Relaxed structures: Cmcm ZrSi2(010) on Pm-3m SrMnO3(100)

2 cells of ZrSi2(010) on 1 of SrMnO3(100), with [10-1] along [011]; the film is strained by +3.4% and +2.9% in the plane and −2.0% along its normal. The learned potential PET-MAD placed the film on the substrate, for up to three pairs of terminations. DFT then relaxed up to 6 Å on each side of the interface, with the rest of the substrate held and the rest of the film rigid, and the same atoms of each slab alone.

The interface (12 Mn, 36 O, 16 Si, 12 Sr and 8 Zr atoms), relaxed in r2SCAN+rVV10:
84
Lattice="5.358 0 0 0 5.358 0 0 0 50.4" pbc="T T F"
O 2.679 2.677 7.607
O 0.002 5.356 7.607
Sr 2.681 0.001 7.742
Sr 0.004 2.681 7.742
O 1.341 1.337 9.516
O 4.02 1.339 9.515
Mn 2.68 2.678 9.48
O 1.339 4.015 9.516
O 4.018 4.019 9.516
Mn 0.001 5.357 9.48
Sr 2.678 0.001 11.426
O 5.357 0 11.408
O 2.679 2.679 11.408
Sr 5.357 2.68 11.425
Mn 0 0 13.31
O 1.339 1.339 13.31
O 4.019 1.339 13.31
Mn 2.679 2.679 13.31
O 1.339 4.019 13.31
O 4.019 4.019 13.31
O 0 0 15.205
Sr 2.679 0 15.205
Sr 0 2.679 15.205
O 2.679 2.679 15.205
Mn 0 0 17.099
O 1.339 1.339 17.099
O 4.019 1.339 17.099
Mn 2.679 2.679 17.099
O 1.339 4.019 17.099
O 4.019 4.019 17.099
O 0 0 18.994
Sr 2.679 0 18.994
Sr 0 2.679 18.994
O 2.679 2.679 18.994
Mn 0 0 20.888
O 1.339 1.339 20.888
O 4.019 1.339 20.888
Mn 2.679 2.679 20.888
O 1.339 4.019 20.888
O 4.019 4.019 20.888
O 0 0 22.782
Sr 2.679 0 22.782
Sr 0 2.679 22.782
O 2.679 2.679 22.782
O 4.003 1.336 24.722
O 1.336 1.355 24.72
Mn 2.679 2.685 24.683
O 1.36 4.028 24.682
O 4.026 3.999 24.685
Mn 5.357 5.353 24.671
Sr 0.01 2.683 26.456
Sr 2.681 5.357 26.462
O 2.665 2.73 26.623
O 5.351 5.311 26.58
Mn 5.355 0.038 28.525
Mn 2.724 2.626 28.628
O 4.451 1.814 28.727
O 1.858 0.953 28.776
O 1.155 3.708 29.071
O 3.74 4.205 29.078
Zr 5.131 2.775 30.434
Zr 2.399 5.185 30.435
Si 5.122 0.062 31.436
Si 2.483 2.557 31.48
Si 1.133 1.305 32.937
Si 3.838 3.981 32.865
Zr 3.82 1.31 33.707
Zr 1.151 3.996 33.69
Si 2.488 2.642 35.807
Si 5.167 2.647 35.801
Si 2.488 5.326 35.801
Si 5.167 5.321 35.807
Zr 1.145 1.305 37.91
Zr 3.824 3.984 37.91
Si 3.826 1.305 38.673
Si 1.147 3.984 38.673
Si 5.162 2.641 40.213
Si 2.483 5.32 40.213
Zr 2.482 2.639 40.911
Zr 5.162 5.318 40.911
Si 1.152 1.296 43.039
Si 3.822 1.305 43.045
Si 1.143 3.984 43.045
Si 3.831 3.975 43.039

The strained slab of Cmcm ZrSi2(010) alone (16 Si and 8 Zr atoms), relaxed in r2SCAN+rVV10:
24
Lattice="5.358 0 0 0 5.358 0 0 0 25.6" pbc="T T F"
Zr 5.068 2.675 6.712
Zr 2.389 5.355 6.712
Si 2.388 2.675 6.98
Si 5.067 5.354 6.976
Si 1.048 1.335 8.713
Si 3.728 4.014 8.713
Zr 3.727 1.335 9.547
Zr 1.048 4.014 9.547
Si 2.388 2.672 11.642
Si 5.067 2.677 11.636
Si 2.388 5.356 11.636
Si 5.067 5.351 11.642
Zr 1.045 1.335 13.746
Zr 3.724 4.014 13.746
Si 3.726 1.335 14.508
Si 1.047 4.014 14.508
Si 5.063 2.671 16.048
Si 2.384 5.35 16.048
Zr 2.383 2.669 16.746
Zr 5.062 5.348 16.746
Si 1.052 1.326 18.874
Si 3.722 1.335 18.88
Si 1.043 4.014 18.88
Si 3.731 4.005 18.874

The interface (12 Mn, 36 O, 16 Si, 12 Sr and 8 Zr atoms), relaxed in r2SCAN+rVV10:
84
Lattice="5.358 0 0 0 5.358 0 0 0 50.4" pbc="T T F"
O 2.679 2.677 7.54
O 0.002 5.356 7.539
Sr 2.681 0.001 7.674
Sr 0.004 2.681 7.674
O 1.341 1.337 9.448
O 4.02 1.339 9.447
Mn 2.68 2.678 9.412
O 1.339 4.015 9.448
O 4.018 4.019 9.448
Mn 0.001 5.357 9.412
O 5.357 0 11.34
O 2.679 2.679 11.34
Sr 2.678 0.001 11.358
Sr 5.357 2.68 11.357
Mn 0 0 13.243
O 1.339 1.339 13.243
O 4.019 1.339 13.243
Mn 2.679 2.679 13.243
O 1.339 4.019 13.243
O 4.019 4.019 13.243
O 0 0 15.137
Sr 2.679 0 15.137
Sr 0 2.679 15.137
O 2.679 2.679 15.137
Mn 0 0 17.031
O 1.339 1.339 17.031
O 4.019 1.339 17.031
Mn 2.679 2.679 17.031
O 1.339 4.019 17.031
O 4.019 4.019 17.031
O 0 0 18.926
Sr 2.679 0 18.926
Sr 0 2.679 18.926
O 2.679 2.679 18.926
Mn 0 0 20.82
O 1.339 1.339 20.82
O 4.019 1.339 20.82
Mn 2.679 2.679 20.82
O 1.339 4.019 20.82
O 4.019 4.019 20.82
O 0 0 22.714
Sr 2.679 0 22.714
Sr 0 2.679 22.714
O 2.679 2.679 22.714
Mn 0 0.001 24.591
O 1.335 1.337 24.636
O 4.022 1.336 24.639
Mn 2.679 2.68 24.589
O 1.337 4.023 24.639
O 4.024 4.022 24.636
O 0.001 0.001 26.538
Sr 2.68 0.001 26.452
Sr 0.001 2.68 26.455
O 2.68 2.68 26.491
Mn 0.001 0.002 28.42
Mn 2.68 2.681 28.366
O 1.329 1.31 28.527
O 4.031 4.051 28.527
O 4.074 1.306 28.728
O 1.287 4.056 28.728
Si 1.349 1.341 30.249
Si 4.012 4.021 30.249
Zr 4.029 1.339 30.917
Zr 1.333 4.023 30.917
Si 0.002 0.003 33.082
Si 2.681 0.002 33.1
Si 0.002 2.681 33.101
Si 2.681 2.681 33.084
Zr 1.341 1.342 35.241
Zr 4.02 4.021 35.241
Si 4.022 1.342 36.004
Si 1.343 4.021 36.004
Si 2.684 0.002 37.521
Si 0.005 2.68 37.521
Zr 0.005 0.003 38.289
Zr 2.684 2.682 38.289
Si 1.346 1.345 40.426
Si 4.025 1.341 40.433
Si 1.346 4.02 40.433
Si 4.025 4.024 40.426
Zr 0 2.675 42.524
Zr 2.679 5.355 42.524
Si 2.678 2.674 42.965
Si 5.357 5.353 42.965

The strained slab of Cmcm ZrSi2(010) alone (16 Si and 8 Zr atoms), relaxed in r2SCAN+rVV10:
24
Lattice="5.358 0 0 0 5.358 0 0 0 25.6" pbc="T T F"
Si 1.34 1.346 6.597
Si 4.015 4.021 6.601
Zr 4.02 1.344 7.042
Zr 1.338 4.027 7.042
Si 0.009 0.018 9.142
Si 2.686 0.01 9.135
Si 0.006 2.69 9.135
Si 2.687 2.697 9.14
Zr 1.344 1.352 11.279
Zr 4.023 4.031 11.279
Si 4.025 1.352 12.042
Si 1.346 4.031 12.042
Si 2.687 0.011 13.559
Si 0.008 2.69 13.559
Zr 0.008 0.012 14.327
Zr 2.687 2.691 14.327
Si 1.348 1.355 16.464
Si 4.027 1.351 16.471
Si 1.348 4.03 16.471
Si 4.027 4.034 16.464
Zr 2.681 0.006 18.561
Zr 0.003 2.685 18.561
Si 0.001 0.004 19.003
Si 2.68 2.683 19.003

The interface (12 Mn, 36 O, 16 Si, 12 Sr and 8 Zr atoms), relaxed in r2SCAN+rVV10:
84
Lattice="5.358 0 0 0 5.358 0 0 0 50.4" pbc="T T F"
O 1.342 1.335 7.482
O 4.02 1.34 7.482
Mn 2.681 2.678 7.549
O 1.341 4.014 7.481
O 4.022 4.018 7.481
Mn 0.002 5.356 7.549
Sr 2.68 0.001 9.325
Sr 0.002 2.678 9.325
O 2.679 2.678 9.399
O 0.001 5.356 9.399
O 1.342 1.337 11.294
O 4.02 1.339 11.294
Mn 2.679 2.678 11.299
O 1.337 4.015 11.294
O 4.017 4.02 11.295
Mn 0.001 5.356 11.3
O 0 0 13.196
Sr 2.679 0 13.196
Sr 0 2.679 13.196
O 2.679 2.679 13.196
Mn 0 0 15.09
O 1.339 1.339 15.09
O 4.019 1.339 15.09
Mn 2.679 2.679 15.09
O 1.339 4.019 15.09
O 4.019 4.019 15.09
O 0 0 16.985
Sr 2.679 0 16.985
Sr 0 2.679 16.985
O 2.679 2.679 16.985
Mn 0 0 18.879
O 1.339 1.339 18.879
O 4.019 1.339 18.879
Mn 2.679 2.679 18.879
O 1.339 4.019 18.879
O 4.019 4.019 18.879
O 0 0 20.773
Sr 2.679 0 20.773
Sr 0 2.679 20.773
O 2.679 2.679 20.773
Mn 0 0 22.668
O 1.339 1.339 22.668
O 4.019 1.339 22.668
Mn 2.679 2.679 22.668
O 1.339 4.019 22.668
O 4.019 4.019 22.668
O 0 0 24.539
Sr 2.679 0 24.524
Sr 0 2.679 24.524
O 2.679 2.679 24.538
Mn 0 0 26.519
Mn 2.679 2.679 26.517
O 1.34 1.34 26.761
O 4.018 1.34 26.762
O 1.34 4.018 26.762
O 4.018 4.018 26.761
Sr 2.679 0 28.392
Sr 0 2.679 28.392
O 5.357 0.001 29.303
O 2.679 2.68 29.303
Zr 5.357 0.001 31.216
Zr 2.678 2.68 31.214
Si 2.678 0.001 31.921
Si -0.001 2.68 31.921
Si 4.018 1.341 33.511
Si 1.339 4.019 33.511
Zr 1.339 1.341 34.232
Zr 4.018 4.02 34.232
Si 5.357 0.003 36.343
Si 2.678 2.682 36.343
Si 5.357 2.677 36.349
Si 2.678 5.356 36.349
Zr 4.014 1.341 38.453
Zr 1.335 4.02 38.453
Si 1.337 1.341 39.216
Si 4.016 4.02 39.216
Si 2.674 2.676 40.755
Si 5.353 5.355 40.755
Zr 5.352 2.675 41.453
Zr 2.673 5.354 41.453
Si 1.333 1.341 43.587
Si 4.021 1.331 43.582
Si 1.342 4.01 43.582
Si 4.012 4.02 43.587
